Relaxed structures from a DFT study of an adlayer of CH3C on W(110)

They can include metastable forms and reference structures, such as a clean host or a free molecule. Learned potentials proposed many of the starting structures, and made any amorphous part.

A slab (C22H33W64), relaxed in rev-vdW-DF2 with the first 32 atoms held:
119
Lattice="10.9878 0 0 -3.6626 10.3594 0 0 0 25" pbc="T T F"
W 0 0 6
W 2.747 0 6
W 5.494 0 6
W 8.241 0 6
W -0.916 2.59 6
W 1.831 2.59 6
W 4.578 2.59 6
W 7.325 2.59 6
W -1.831 5.18 6
W 0.916 5.18 6
W 3.663 5.18 6
W 6.41 5.18 6
W -2.747 7.769 6
W 0 7.769 6
W 2.747 7.769 6
W 5.494 7.769 6
W 0.916 1.295 8.243
W 3.663 1.295 8.243
W 6.41 1.295 8.243
W 9.156 1.295 8.243
W 0 3.885 8.243
W 2.747 3.885 8.243
W 5.494 3.885 8.243
W 8.241 3.885 8.243
W -0.916 6.475 8.243
W 1.831 6.475 8.243
W 4.578 6.475 8.243
W 7.325 6.475 8.243
W -1.831 9.064 8.243
W 0.916 9.064 8.243
W 3.663 9.064 8.243
W 6.41 9.064 8.243
W 5.494 0 10.447
W -0.001 0.001 10.494
W 2.76 0.004 10.497
W 1.825 2.597 10.474
W 4.593 2.574 10.507
W 7.344 2.602 10.49
W 10.053 2.602 10.463
W -1.83 5.179 10.476
W 0.914 5.206 10.469
W 3.665 5.179 10.467
W 6.415 5.154 10.468
W -2.728 7.76 10.464
W -0.018 7.756 10.488
W 2.735 7.784 10.509
W 5.502 7.765 10.475
W 4.565 10.356 10.497
W 0.859 1.345 12.661
W 6.403 1.277 12.743
W 0.01 3.932 12.692
W 2.741 3.916 12.685
W 8.29 3.879 12.734
W 4.598 6.442 12.678
W 7.326 6.439 12.689
W -0.957 6.487 12.736
W 6.464 9.025 12.675
W 0.922 9.077 12.738
W 3.639 1.302 12.772
W 9.129 1.255 12.767
W 5.501 3.86 12.762
W 1.832 6.498 12.761
W -1.804 9.108 12.759
W 3.684 9.05 12.772
C -0.722 2.522 14.042
C 7.22 2.606 14.047
C 8.032 7.858 14.045
C 5.483 0.001 14.098
C 2.01 0.452 14.084
C 3.936 3.048 14.095
C 1.373 4.797 14.081
C 5.979 5.545 14.074
C 3.407 7.305 14.094
C 0.115 7.751 14.052
C 5.308 9.916 14.093
C -0.671 2.567 15.545
C 7.4 2.862 15.511
C -0.045 7.521 15.524
C 8.01 7.841 15.549
C 5.465 0.004 15.607
C 1.867 0.406 15.575
C 3.998 2.959 15.585
C 1.348 4.754 15.582
C 6.041 5.601 15.572
C 3.381 7.3 15.589
C 5.319 9.945 15.59
H 8.118 3.671 15.723
H -0.801 6.757 15.765
H -2.779 10.356 15.841
H 0.326 2.293 15.901
H -0.88 3.571 15.934
H 1.587 3.745 15.936
H 5.805 6.61 15.926
H 7.031 8.16 15.923
H 8.086 0.033 16.046
H 9.861 0.132 15.956
H 4.457 0.211 15.987
H 6.129 0.763 16.042
H 1.901 1.404 16.03
H 9.616 1.891 16.032
H 3.179 2.361 15.991
H 4.912 2.496 15.97
H 6.459 3.174 15.971
H 3.891 3.951 16.044
H 0.374 5.018 16.01
H 2.087 5.42 16.035
H 7.03 5.351 15.972
H 3.646 6.307 15.974
H 8.194 6.84 15.956
H 0.885 7.154 15.96
H 2.418 7.574 16.03
H 4.103 7.997 16.022
H -2.243 8.503 16.004
H 5.418 8.938 16.015
H 2.105 9.393 16.017
H 7.747 1.972 16.051
H 5.329 4.924 16.055
H -0.308 8.439 16.066
H -1.035 10.165 16.098

A slab (C24H36W64), relaxed in rev-vdW-DF2 with the first 32 atoms held:
124
Lattice="10.9878 0 0 -3.6626 10.3594 0 0 0 25" pbc="T T F"
W 0 0 6
W 2.747 0 6
W 5.494 0 6
W 8.241 0 6
W -0.916 2.59 6
W 1.831 2.59 6
W 4.578 2.59 6
W 7.325 2.59 6
W -1.831 5.18 6
W 0.916 5.18 6
W 3.663 5.18 6
W 6.41 5.18 6
W -2.747 7.769 6
W 0 7.769 6
W 2.747 7.769 6
W 5.494 7.769 6
W 0.916 1.295 8.243
W 3.663 1.295 8.243
W 6.41 1.295 8.243
W 9.156 1.295 8.243
W 0 3.885 8.243
W 2.747 3.885 8.243
W 5.494 3.885 8.243
W 8.241 3.885 8.243
W -0.916 6.475 8.243
W 1.831 6.475 8.243
W 4.578 6.475 8.243
W 7.325 6.475 8.243
W -1.831 9.064 8.243
W 0.916 9.064 8.243
W 3.663 9.064 8.243
W 6.41 9.064 8.243
W 8.222 0.013 10.495
W 10.984 0.001 10.463
W 1.834 2.589 10.463
W 4.596 2.577 10.495
W 7.323 2.591 10.459
W 10.055 2.602 10.497
W -1.829 5.18 10.458
W 0.902 5.188 10.499
W 3.662 5.177 10.462
W 6.427 5.17 10.497
W -2.734 7.761 10.5
W -0.003 7.769 10.458
W 2.729 7.78 10.497
W 5.494 7.773 10.462
W -0.9 10.347 10.498
W 1.832 10.358 10.459
W 0.914 1.296 12.664
W 6.409 1.296 12.741
W 9.144 1.316 12.749
W 2.762 3.871 12.685
W 8.252 3.901 12.732
W -0.916 6.475 12.727
W 1.819 6.469 12.75
W 4.577 6.475 12.661
W 0.904 9.049 12.732
W 6.392 9.079 12.685
W 3.674 1.275 12.75
W 0.002 3.896 12.76
W 5.516 3.886 12.758
W 7.336 6.481 12.751
W -1.835 9.054 12.761
W 3.639 9.065 12.757
C 2.141 0.437 14.071
C -0.314 2.156 14.07
C 7.283 2.636 14.08
C 3.993 3.006 14.075
C 1.535 4.743 14.086
C -1.785 5.161 14.094
C 5.804 5.62 14.07
C 3.347 7.331 14.07
C -0.053 7.793 14.095
C 7.617 8.208 14.087
C 5.159 9.946 14.074
C 1.867 10.317 14.08
C 4.155 2.821 15.546
C 4.994 10.135 15.545
C 2.154 0.402 15.564
C -0.331 2.197 15.564
C 7.253 2.741 15.577
C 1.573 4.792 15.581
C -1.698 5.167 15.595
C 5.894 5.725 15.56
C 3.254 7.23 15.56
C -0.144 7.792 15.595
C 7.573 8.166 15.582
C 1.896 10.215 15.578
H 8.316 0.778 15.807
H 4.494 1.819 15.812
H 1.136 0.265 15.944
H 0.686 2.336 15.946
H 6.929 3.734 15.891
H 2.6 4.668 15.937
H -0.683 4.932 15.924
H 3.502 6.217 15.878
H 5.643 6.74 15.874
H -1.159 8.029 15.92
H 6.543 8.287 15.932
H 2.22 9.223 15.894
H 4.57 0.02 16.02
H 2.502 1.342 15.997
H 10.307 1.26 16
H 8.24 2.578 16.023
H -0.946 2.997 15.984
H 4.88 3.507 15.99
H 6.887 5.512 15.969
H 1.23 5.735 16.011
H -1.912 6.147 16.02
H 0.067 6.812 16.025
H 7.918 7.228 16.02
H 2.26 7.445 15.964
H 4.27 9.45 15.989
H -0.895 9.964 15.991
H 6.245 0.549 16.065
H 6.566 2.049 16.065
H 3.208 2.989 16.076
H 0.989 3.999 16.053
H 8.626 4.455 16.087
H 5.177 5.077 16.079
H 3.97 7.88 16.079
H 0.52 8.504 16.087
H -2.838 8.965 16.051
H 5.941 9.97 16.077

A slab (C26H39W64), relaxed in rev-vdW-DF2 with the first 32 atoms held:
129
Lattice="10.9878 0 0 -3.6626 10.3594 0 0 0 25" pbc="T T F"
W 0 0 6
W 2.747 0 6
W 5.494 0 6
W 8.241 0 6
W -0.916 2.59 6
W 1.831 2.59 6
W 4.578 2.59 6
W 7.325 2.59 6
W -1.831 5.18 6
W 0.916 5.18 6
W 3.663 5.18 6
W 6.41 5.18 6
W -2.747 7.769 6
W 0 7.769 6
W 2.747 7.769 6
W 5.494 7.769 6
W 0.916 1.295 8.243
W 3.663 1.295 8.243
W 6.41 1.295 8.243
W 9.156 1.295 8.243
W 0 3.885 8.243
W 2.747 3.885 8.243
W 5.494 3.885 8.243
W 8.241 3.885 8.243
W -0.916 6.475 8.243
W 1.831 6.475 8.243
W 4.578 6.475 8.243
W 7.325 6.475 8.243
W -1.831 9.064 8.243
W 0.916 9.064 8.243
W 3.663 9.064 8.243
W 6.41 9.064 8.243
W 1.823 2.597 10.44
W 7.321 10.338 10.445
W 8.234 0.011 10.462
W 4.562 2.602 10.463
W 7.324 2.588 10.506
W 10.067 2.559 10.477
W -1.81 5.155 10.511
W 0.908 5.152 10.477
W 3.64 5.212 10.478
W 6.412 5.196 10.467
W 0.023 7.748 10.514
W -2.721 7.75 10.521
W 2.76 7.777 10.466
W 5.49 7.77 10.477
W -0.918 10.327 10.497
W 1.84 10.354 10.502
W 3.608 1.325 12.643
W 0.957 1.236 12.67
W 9.212 1.288 12.746
W 0.018 3.777 12.748
W 2.739 3.916 12.742
W 5.417 3.973 12.653
W 1.932 6.528 12.735
W 7.35 6.469 12.724
W 6.402 9.096 12.695
W 3.74 9.189 12.73
W 6.362 1.385 12.779
W 8.184 3.879 12.759
W -0.822 6.386 12.787
W 4.64 6.564 12.798
W -1.873 8.954 12.786
W 0.934 9.086 12.754
C 9.517 2.889 14.037
C 0.862 5.243 13.987
C 2.778 7.87 14.044
C 7.608 0.328 14.124
C 10.777 0.274 14.054
C 4.705 0.435 14.09
C 2.12 2.301 14.051
C 6.574 3.118 14.09
C 4.119 4.844 14.097
C 8.654 5.568 14.069
C -0.467 8.113 14.067
C 7.432 8.007 14.285
C 6.118 7.438 14.356
C -0.919 2.986 15.42
C 10.526 0.174 15.525
C 2.173 2.116 15.54
H -0.022 2.387 15.513
C 1.04 5.292 15.477
C -0.1 8.002 15.52
C 2.973 8.117 15.507
H -2.223 9.193 15.495
C 4.551 0.425 15.573
C 7.674 0.485 15.611
C 6.532 3.25 15.576
C 3.969 4.781 15.586
C 8.587 5.407 15.559
C -2.807 8.273 15.55
H -0.659 3.993 15.704
H -2.118 7.471 15.72
H 0.968 7.955 15.652
H 3.967 8.486 15.699
H 3.505 0.231 15.816
H 9.855 0.957 15.832
H 1.873 1.1 15.816
H 6.479 4.306 15.849
H 1.648 6.135 15.793
H 4.671 6.767 15.822
C 5.658 7.179 15.774
H 6.343 9.617 15.787
H 8.202 1.394 15.884
H 3.18 2.25 15.937
H 3.536 3.833 15.901
H 1.509 4.392 15.871
H 8.469 4.374 15.853
H 2.331 8.918 15.859
H 6.676 0.601 16.031
H 4.804 1.392 16.023
H 5.638 2.781 16.002
H 0.098 5.41 16.02
H 3.32 5.555 15.994
H 7.723 5.92 15.974
H -0.484 7.106 16.01
H 1.532 2.787 16.124
H 7.387 2.843 16.119
H 4.917 4.868 16.115
H -1.538 5.784 16.126
H -0.462 8.841 16.123
H 1.447 10.038 16.143
H 0.413 0.27 16.178
H 9.371 2.642 16.209
H 2.809 7.264 16.184
H 4.495 10.031 16.162
H 6.317 6.456 16.268
H 5.675 8.079 16.407
H 7.548 8.333 16.442

A slab (C26H39W64), relaxed in rev-vdW-DF2 with the first 32 atoms held:
129
Lattice="10.9878 0 0 -3.6626 10.3594 0 0 0 25" pbc="T T F"
W 0 0 6
W 2.747 0 6
W 5.494 0 6
W 8.241 0 6
W -0.916 2.59 6
W 1.831 2.59 6
W 4.578 2.59 6
W 7.325 2.59 6
W -1.831 5.18 6
W 0.916 5.18 6
W 3.663 5.18 6
W 6.41 5.18 6
W -2.747 7.769 6
W 0 7.769 6
W 2.747 7.769 6
W 5.494 7.769 6
W 0.916 1.295 8.243
W 3.663 1.295 8.243
W 6.41 1.295 8.243
W 9.156 1.295 8.243
W 0 3.885 8.243
W 2.747 3.885 8.243
W 5.494 3.885 8.243
W 8.241 3.885 8.243
W -0.916 6.475 8.243
W 1.831 6.475 8.243
W 4.578 6.475 8.243
W 7.325 6.475 8.243
W -1.831 9.064 8.243
W 0.916 9.064 8.243
W 3.663 9.064 8.243
W 6.41 9.064 8.243
W 8.236 0.008 10.447
W 5.501 0.009 10.46
W 1.801 2.595 10.496
W 4.544 2.612 10.461
W 7.299 2.586 10.456
W 10.049 2.564 10.48
W -1.81 5.147 10.452
W 0.907 5.159 10.502
W 3.638 5.21 10.519
W 6.418 5.196 10.465
W -2.71 7.761 10.53
W 0.035 7.755 10.476
W 2.755 7.774 10.473
W 5.516 7.783 10.525
W -0.923 10.324 10.492
W -3.66 10.357 10.496
W 0.967 1.275 12.741
W 3.634 1.301 12.66
W 6.346 1.342 12.731
W 9.062 1.278 12.719
W 8.127 3.843 12.704
W 5.433 3.945 12.67
W -0.773 6.371 12.745
W 7.475 6.418 12.688
W -1.786 8.894 12.742
W 0.946 9.149 12.734
W 3.701 9.154 12.687
W -0.166 3.741 12.769
W 2.686 3.909 12.782
W 1.935 6.604 12.774
W 4.721 6.599 12.803
W 6.459 9.208 12.782
C 1.042 5.063 13.91
C 8.942 5.243 14.041
C 7.622 0.233 14.098
C 4.757 0.39 14.113
C 2.426 2.176 14.078
C 6.754 3.118 14.096
C 4.21 4.675 14.115
C 3.198 7.642 14.069
C -0.06 7.875 14.057
C -0.485 2.039 14.23
C 7.609 8.058 14.159
C 10.481 0.589 14.304
C 6.31 7.392 14.288
H -1.968 9.214 15.311
H -0.448 3.824 15.439
C 1.154 5.226 15.405
C -2.56 8.289 15.387
C -0.675 2.774 15.53
C 8.81 5.299 15.54
H -1.886 7.465 15.511
C 3.213 8.039 15.514
C 4.639 0.388 15.604
C 7.687 0.494 15.564
C 2.261 2.055 15.559
C 6.626 3.253 15.578
C 4.046 4.739 15.599
C 0.133 7.914 15.556
C 10.442 0.085 15.734
H 1.727 6.111 15.674
C 5.92 7.064 15.712
H 2.547 8.879 15.686
H 1.885 1.064 15.846
H 8.297 1.366 15.769
H 9.263 2.709 15.826
H 6.586 4.316 15.824
H 7.976 5.935 15.815
H 4.915 6.692 15.779
H 1.179 7.913 15.824
H 4.193 8.406 15.792
H 6.329 9.463 15.808
H 3.602 0.188 15.882
H 1.665 4.38 15.859
H 0.206 5.323 15.932
H 3.425 5.568 15.932
H 6.703 0.747 15.952
H 4.888 1.361 16.044
H 1.585 2.783 16
H 5.701 2.808 15.959
H 3.559 3.835 15.969
H 8.621 4.343 16.016
H -0.289 8.81 16.008
H 3.212 2.171 16.085
H 4.984 4.816 16.145
H -1.319 5.729 16.066
H 6.551 6.269 16.125
H -0.305 7.076 16.104
H 1.567 10.003 16.147
H 0.457 0.057 16.163
H 7.442 2.844 16.185
H 2.957 7.254 16.25
H 4.404 10.04 16.184
H 7.844 8.362 16.311
H 9.871 0.738 16.391
H -0.083 2.373 16.357
H 6.007 7.903 16.42

A slab (C26H39W64), relaxed in rev-vdW-DF2 with the first 32 atoms held:
129
Lattice="10.9878 0 0 -3.6626 10.3594 0 0 0 25" pbc="T T F"
W 0 0 6
W 2.747 0 6
W 5.494 0 6
W 8.241 0 6
W -0.916 2.59 6
W 1.831 2.59 6
W 4.578 2.59 6
W 7.325 2.59 6
W -1.831 5.18 6
W 0.916 5.18 6
W 3.663 5.18 6
W 6.41 5.18 6
W -2.747 7.769 6
W 0 7.769 6
W 2.747 7.769 6
W 5.494 7.769 6
W 0.916 1.295 8.243
W 3.663 1.295 8.243
W 6.41 1.295 8.243
W 9.156 1.295 8.243
W 0 3.885 8.243
W 2.747 3.885 8.243
W 5.494 3.885 8.243
W 8.241 3.885 8.243
W -0.916 6.475 8.243
W 1.831 6.475 8.243
W 4.578 6.475 8.243
W 7.325 6.475 8.243
W -1.831 9.064 8.243
W 0.916 9.064 8.243
W 3.663 9.064 8.243
W 6.41 9.064 8.243
W -3.635 10.338 10.449
W 5.526 0.024 10.481
W 8.258 0.011 10.474
W 1.827 2.59 10.46
W 4.562 2.611 10.473
W 7.325 2.599 10.52
W 10.062 2.558 10.473
W 9.152 5.147 10.51
W 0.89 5.153 10.487
W 3.612 5.209 10.493
W 6.389 5.2 10.458
W -2.724 7.745 10.515
W 0.023 7.739 10.491
W 2.739 7.793 10.477
W 5.473 7.78 10.46
W -0.889 10.319 10.499
W 0.969 1.191 12.701
W 3.608 1.34 12.664
W 0.001 3.709 12.712
W 5.431 3.975 12.687
W 4.5 6.499 12.748
W 7.217 6.537 12.668
W 1.797 6.603 12.744
W -1.725 8.858 12.724
W 6.447 9.097 12.723
W 3.786 9.175 12.748
W 9.216 1.294 12.766
W 6.393 1.403 12.801
W 2.714 3.93 12.759
W 8.17 3.977 12.844
W -0.854 6.238 12.811
W 1.054 9.236 12.758
C 0.045 7.853 13.924
C 9.448 2.929 14.049
C 0.934 5.096 13.96
C 5.719 7.677 14.043
C 2.84 7.847 14.048
C 10.751 0.213 14.11
C 7.695 0.432 14.107
C 4.758 0.457 14.124
C 2.169 2.215 14.085
C 6.569 3.111 14.143
C 4.165 4.811 14.119
C -2.413 7.173 14.141
C 8.572 5.766 14.414
H -1.914 9.152 14.915
C -2.479 8.222 15.186
H 7.482 8.517 15.263
H 0.039 2.662 15.426
C -0.955 3.092 15.398
C 1.175 5.097 15.45
C 0.081 7.726 15.422
C 5.72 7.385 15.515
C 2.937 8.079 15.524
C 10.87 0.203 15.619
C 7.999 0.359 15.568
C 4.683 0.472 15.614
C 2.24 2.082 15.58
C 6.682 3.034 15.626
C 4.256 4.738 15.612
H -0.853 4.131 15.658
H 1.924 5.837 15.717
H 6.482 6.629 15.702
H 2.407 1.037 15.847
H 1.559 4.139 15.793
H -0.607 6.975 15.791
H 1.044 7.39 15.762
H 3.866 8.556 15.797
H 4.906 9.827 15.824
H 8.602 1.196 15.912
H 4.237 3.696 15.945
C 8.51 5.484 15.921
H 4.797 6.934 15.856
H 2.162 8.766 15.855
H 0.918 0.106 15.954
H 4.561 1.478 16.021
H 3.057 2.651 16.026
H 7.669 2.712 15.953
H 5.207 5.13 15.971
H -0.125 8.654 15.961
H 0.138 10.277 15.956
H 5.533 0.024 16.136
H 10.505 1.114 16.079
H 5.981 2.318 16.058
H 1.345 2.366 16.146
H 6.48 3.99 16.113
H 0.298 5.323 16.064
H 2.865 7.174 16.15
H 6.659 9.763 16.127
H 7.102 0.36 16.196
H 9.455 2.631 16.222
H 8.274 4.461 16.166
H 3.475 5.262 16.172
H -2.112 7.947 16.179
H 5.92 8.229 16.194
H -1.528 5.719 16.422
H 7.773 6.114 16.434

A slab (C26H39W64), relaxed in rev-vdW-DF2 with the first 32 atoms held:
129
Lattice="10.9878 0 0 -3.6626 10.3594 0 0 0 25" pbc="T T F"
W 0 0 6
W 2.747 0 6
W 5.494 0 6
W 8.241 0 6
W -0.916 2.59 6
W 1.831 2.59 6
W 4.578 2.59 6
W 7.325 2.59 6
W -1.831 5.18 6
W 0.916 5.18 6
W 3.663 5.18 6
W 6.41 5.18 6
W -2.747 7.769 6
W 0 7.769 6
W 2.747 7.769 6
W 5.494 7.769 6
W 0.916 1.295 8.243
W 3.663 1.295 8.243
W 6.41 1.295 8.243
W 9.156 1.295 8.243
W 0 3.885 8.243
W 2.747 3.885 8.243
W 5.494 3.885 8.243
W 8.241 3.885 8.243
W -0.916 6.475 8.243
W 1.831 6.475 8.243
W 4.578 6.475 8.243
W 7.325 6.475 8.243
W -1.831 9.064 8.243
W 0.916 9.064 8.243
W 3.663 9.064 8.243
W 6.41 9.064 8.243
W 7.316 2.596 10.44
W -1.813 5.191 10.444
W 5.456 0.011 10.478
W 8.224 0.012 10.463
W -0.886 2.603 10.496
W 1.859 2.576 10.514
W 4.602 2.607 10.476
W 0.942 5.162 10.521
W 3.693 5.169 10.511
W 6.436 5.196 10.478
W -0.002 7.774 10.477
W 2.732 7.763 10.467
W 5.494 7.772 10.506
W 8.228 7.773 10.462
W -0.919 10.345 10.466
W -3.655 10.354 10.502
W 9.109 1.338 12.643
W 3.646 1.184 12.735
W 6.377 1.294 12.742
W 5.601 3.905 12.748
W 8.31 3.867 12.67
W 7.348 6.427 12.746
W -0.949 6.473 12.694
W 1.843 6.455 12.723
W -1.923 8.951 12.73
W 3.553 9.109 12.652
W 0.901 1.272 12.754
W 2.862 3.828 12.787
W 0.09 3.963 12.785
W 4.563 6.532 12.759
W 0.851 8.978 12.797
W 6.308 9.081 12.779
C 4.499 2.621 13.987
C 5.942 5.605 14.038
C -1.002 10.3 14.044
C 10.313 0.601 14.089
C 7.69 2.418 14.051
C 1.351 2.919 14.067
C 8.825 5.29 14.054
C 3.128 5.527 14.069
C 4.744 8.304 14.09
C 7.719 8.261 14.124
C 2.298 10.044 14.097
C 0.42 5.865 14.284
C 0.518 7.294 14.353
C 6.032 5.056 15.422
C 4.51 2.441 15.478
C 7.881 2.43 15.54
C 1.578 2.612 15.521
H -0.254 4.216 15.498
H 6.895 4.41 15.518
C 8.835 5.563 15.523
C -1.172 10.037 15.507
C 10.27 0.753 15.573
C 0.418 5.074 15.552
C 3.256 5.647 15.559
C 7.592 8.148 15.612
C 4.604 8.304 15.576
C 2.306 10.208 15.585
H 1.982 1.623 15.654
H 5.169 4.477 15.707
H 1.404 4.693 15.724
H -1.191 8.976 15.701
H 3.917 1.587 15.795
H 10.105 1.805 15.812
H 8.738 3.054 15.818
H 7.873 5.936 15.829
H -1.462 6.359 15.785
C 0.608 7.818 15.77
H 3.591 8.005 15.85
H 0.666 8.887 15.813
H 1.522 0.018 15.857
H 6.719 0.571 15.899
H 8.093 1.437 15.938
H 5.515 2.299 15.873
H 4.19 6.104 15.852
H 6.909 7.349 15.885
H 5.023 0.205 15.992
H 9.443 0.194 16.023
H 2.294 3.276 16.009
H 4.086 3.29 16.017
H 2.484 6.293 15.97
H 7.151 9.052 16.031
H 4.749 9.305 15.999
H 0.171 0.477 16.145
H 0.667 2.672 16.123
H 7.035 2.809 16.123
H 3.187 4.711 16.129
H 5.272 7.635 16.122
H 2.537 9.286 16.116
H 3.241 0.114 16.184
H 9.035 4.707 16.179
H 6.123 5.832 16.209
H -2.47 7.962 16.164
H 1.511 7.442 16.264
H 0.149 5.653 16.442
H -0.234 7.503 16.404

A slab (C26H39W64), relaxed in rev-vdW-DF2 with the first 32 atoms held:
129
Lattice="10.9878 0 0 -3.6626 10.3594 0 0 0 25" pbc="T T F"
W 0 0 6
W 2.747 0 6
W 5.494 0 6
W 8.241 0 6
W -0.916 2.59 6
W 1.831 2.59 6
W 4.578 2.59 6
W 7.325 2.59 6
W -1.831 5.18 6
W 0.916 5.18 6
W 3.663 5.18 6
W 6.41 5.18 6
W -2.747 7.769 6
W 0 7.769 6
W 2.747 7.769 6
W 5.494 7.769 6
W 0.916 1.295 8.243
W 3.663 1.295 8.243
W 6.41 1.295 8.243
W 9.156 1.295 8.243
W 0 3.885 8.243
W 2.747 3.885 8.243
W 5.494 3.885 8.243
W 8.241 3.885 8.243
W -0.916 6.475 8.243
W 1.831 6.475 8.243
W 4.578 6.475 8.243
W 7.325 6.475 8.243
W -1.831 9.064 8.243
W 0.916 9.064 8.243
W 3.663 9.064 8.243
W 6.41 9.064 8.243
W 4.574 2.568 10.445
W 6.401 5.187 10.44
W 0.013 0.008 10.465
W 2.743 0.001 10.477
W -0.907 2.585 10.502
W 1.825 2.601 10.462
W 7.323 2.558 10.497
W 3.657 5.149 10.477
W 0.914 5.179 10.506
W 9.14 5.192 10.463
W 2.768 7.745 10.511
W 5.486 7.742 10.477
W 0.002 7.786 10.467
W 8.218 7.802 10.479
W 1.857 10.341 10.521
W 4.601 10.338 10.514
W 8.186 3.916 12.643
W 3.655 1.326 12.695
W 0.993 1.42 12.73
W 5.536 3.827 12.669
W 2.803 3.878 12.746
W 4.595 6.368 12.748
W 7.316 6.507 12.742
W -0.993 6.564 12.653
W 0.94 9.059 12.724
W 6.51 9.12 12.735
W 6.368 1.185 12.787
W 9.174 1.318 12.754
W -0.048 3.975 12.779
W 1.774 6.469 12.759
W 3.756 8.977 12.787
W -1.77 9.155 12.799
C 0.033 0.1 14.044
C 3.107 5.479 14.037
C 5.44 7.834 13.986
C 7.775 0.343 14.068
C 1.197 2.919 14.123
C 4.367 2.865 14.053
C 9.283 3.026 14.089
C 6.697 4.892 14.051
C 0.163 5.709 14.091
C -2.291 7.434 14.097
C 2.244 8.158 14.069
C 4.686 0.238 14.285
C -0.292 10.028 14.356
C 3.659 5.576 15.42
C 8.142 0.237 15.521
C 0.227 0.351 15.507
H 6.018 1.426 15.494
C 4.115 2.764 15.524
C 6.749 4.708 15.54
H 4.554 4.975 15.512
C 5.618 7.885 15.477
C 5.435 0.505 15.55
C 9.13 3.019 15.573
C 1.264 3.078 15.611
C 0.123 5.844 15.576
C -2.441 7.372 15.586
C 2.18 8 15.559
H 9.21 0.194 15.653
H 1.223 0.718 15.699
H 3.921 6.583 15.702
H 2.461 10.063 15.72
H 3.594 1.848 15.786
H 8.083 2.825 15.816
H 3.444 3.548 15.831
H 6.448 3.692 15.818
H 0.071 6.9 15.847
H 6.225 8.729 15.79
H -1.738 9.358 15.822
C -0.75 9.769 15.775
H 10.575 1.155 15.855
H 1.793 3.987 15.882
H 7.756 4.841 15.937
H 8.11 6.427 15.902
H 2.062 6.967 15.855
H 6.088 6.986 15.871
H 0.266 3.197 16.031
H 9.382 3.987 16.019
H -0.771 5.376 16.005
H 4.676 8.002 16.019
H 7.9 8.149 15.993
H 1.316 8.513 15.975
H 4.097 9.7 16.013
H 7.778 1.076 16.121
H 9.688 2.274 16.145
H 0.979 5.437 16.119
H 6.109 5.379 16.123
H -1.494 7.457 16.116
H 3.043 8.378 16.124
H 1.746 2.266 16.164
H 4.989 2.861 16.178
H 2.961 5.234 16.209
H 7.386 9.859 16.186
H -0.092 9.046 16.268
H 2.929 0.31 16.408
H 4.802 0.565 16.442

A slab (C26H39W64), relaxed in rev-vdW-DF2 with the first 32 atoms held:
129
Lattice="10.9878 0 0 -3.6626 10.3594 0 0 0 25" pbc="T T F"
W 0 0 6
W 2.747 0 6
W 5.494 0 6
W 8.241 0 6
W -0.916 2.59 6
W 1.831 2.59 6
W 4.578 2.59 6
W 7.325 2.59 6
W -1.831 5.18 6
W 0.916 5.18 6
W 3.663 5.18 6
W 6.41 5.18 6
W -2.747 7.769 6
W 0 7.769 6
W 2.747 7.769 6
W 5.494 7.769 6
W 0.916 1.295 8.243
W 3.663 1.295 8.243
W 6.41 1.295 8.243
W 9.156 1.295 8.243
W 0 3.885 8.243
W 2.747 3.885 8.243
W 5.494 3.885 8.243
W 8.241 3.885 8.243
W -0.916 6.475 8.243
W 1.831 6.475 8.243
W 4.578 6.475 8.243
W 7.325 6.475 8.243
W -1.831 9.064 8.243
W 0.916 9.064 8.243
W 3.663 9.064 8.243
W 6.41 9.064 8.243
W -1.817 5.162 10.447
W -0.017 7.782 10.444
W 2.701 0.004 10.503
W 5.496 -0.001 10.453
W 10.953 0.01 10.497
W -0.9 2.588 10.476
W 1.831 2.62 10.484
W 4.592 2.582 10.468
W 7.356 2.559 10.483
W 0.92 5.194 10.475
W 3.666 5.187 10.519
W 6.433 5.175 10.46
W 2.726 7.75 10.479
W 5.478 7.763 10.52
W 8.22 7.784 10.521
W 4.559 10.331 10.483
W 3.696 1.262 12.659
W 9.205 1.323 12.747
W 8.26 3.823 12.738
W 5.565 3.868 12.682
W 0.033 4.006 12.737
W 7.428 6.4 12.676
W -0.89 6.501 12.714
W -1.951 9.029 12.726
W 3.539 9.042 12.709
W 0.83 9.098 12.696
W 6.439 1.295 12.752
W 0.957 1.382 12.779
W 2.817 3.886 12.783
W 1.811 6.538 12.756
W 4.691 6.47 12.831
W 6.253 9.119 12.832
C 8.146 0.004 14.008
C 8.999 5.342 14.038
C 3.277 7.332 14.036
C 0.074 0.071 14.083
C 5.016 0.204 14.087
C 2.471 2.024 14.11
C -0.845 2.644 14.055
C 6.796 2.964 14.11
C 4.386 4.64 14.13
C 1.472 4.798 14.085
C 0.189 7.675 14.101
C 7.571 7.904 14.162
C 6.235 7.406 14.373
H -1.812 9 15.118
H -1.829 7.268 15.319
C -2.469 8.126 15.286
C 3.208 7.925 15.393
H 2.469 8.717 15.41
C 8.06 0.233 15.493
C -0.684 2.84 15.527
C 1.289 5.092 15.537
C 8.744 5.231 15.514
C 10.904 0.026 15.568
C 4.864 0.24 15.581
C 2.509 1.979 15.598
C 6.684 3.037 15.601
C 4.221 4.712 15.608
C 0.195 7.764 15.613
H 7.801 5.729 15.731
H 4.146 8.372 15.676
H 3.82 0.061 15.841
H 7.025 0.285 15.826
H 8.516 1.18 15.769
H -0.526 3.877 15.779
H 8.601 4.211 15.841
H 0.256 5.334 15.774
H 10.277 0.834 15.909
H 0.21 2.331 15.881
H 5.708 2.669 15.932
H 6.728 4.071 15.946
H 3.593 5.544 15.92
H 1.87 5.948 15.872
C 5.935 7.195 15.857
H 6.74 9.488 15.911
H 2.248 0.976 15.958
H 5.136 1.201 16.022
H 3.506 2.174 15.997
H 3.743 3.818 16.006
H 5.002 6.691 16.038
H 1.194 7.713 16.028
H -0.222 8.705 15.977
H 0.852 0.117 16.127
H 1.83 2.668 16.108
H 5.171 4.811 16.138
H -0.357 6.977 16.134
H 4.886 9.831 16.108
H 7.439 2.487 16.173
H 9.461 2.501 16.15
H 1.585 4.261 16.188
H -1.491 5.671 16.186
H 2.956 7.22 16.209
H 1.757 9.848 16.153
H -2.916 8.262 16.276
H 6.71 6.603 16.357
H 5.902 8.138 16.422
